Relaxed surfaces of RbAl9Ti2O18 (P-3m1)

Miller indices refer to the conventional cell with roughly a = 5.7 Å, c = 12.1 Å. A slab's termination, or an adsorbate's site, needn't be the most stable one. Unless it was free, the lattice is the bulk crystal's, which may come from another functional.

A (0001) slab (18 Al, 36 O, 2 Rb and 4 Ti atoms), relaxed in r2SCAN:
60
Lattice="5.6302 0 0 0 9.7518 0 0 0 29.0497" pbc="T T F"
Rb 0 9.734 8.307
O 2.815 1.282 8.756
O 0 6.932 8.764
Ti 2.815 1.587 10.403
Ti 0 6.561 10.381
O 1.349 2.45 11.215
O 4.282 2.45 11.215
O 0 4.816 11.19
O 2.815 4.88 11.324
O 1.448 7.357 11.289
O 4.182 7.357 11.289
O 2.815 9.709 11.317
O 0 9.75 11.35
Al 0 1.639 12.135
Al 1.394 4.061 12.074
Al 4.236 4.061 12.074
Al 2.815 6.505 12.127
Al 1.412 8.938 12.178
Al 4.218 8.938 12.178
O 0 3.25 13.268
O 2.815 8.129 13.327
O 1.318 0.774 13.419
O 4.312 0.774 13.419
O 2.815 3.333 13.377
O 1.488 5.632 13.382
O 4.142 5.632 13.382
O 0 8.239 13.421
Al 0 6.5 13.918
Al 2.815 1.628 13.963
Al 2.815 4.857 14.491
Al 0 0.019 14.559
Al 0 3.248 15.087
Al 2.815 8.128 15.132
O 1.497 4.102 15.631
O 4.133 4.102 15.631
O 2.815 6.388 15.628
O 0 1.543 15.673
O 0 6.498 15.723
O 1.327 8.996 15.668
O 4.303 8.996 15.668
O 2.815 1.626 15.781
Al 2.815 3.237 16.915
Al 1.403 5.69 16.872
Al 4.227 5.69 16.872
Al 0 8.123 16.922
Al 1.421 0.815 16.975
Al 4.209 0.815 16.975
O 0 4.919 17.733
O 2.815 4.878 17.7
O 0 9.748 17.726
O 1.467 2.426 17.835
O 4.164 2.426 17.835
O 1.367 7.27 17.761
O 4.263 7.27 17.761
O 2.815 0.06 17.86
Ti 0 3.289 18.646
Ti 2.815 8.067 18.669
O 0 3.594 20.294
O 2.815 7.696 20.286
Rb 2.815 4.894 20.743
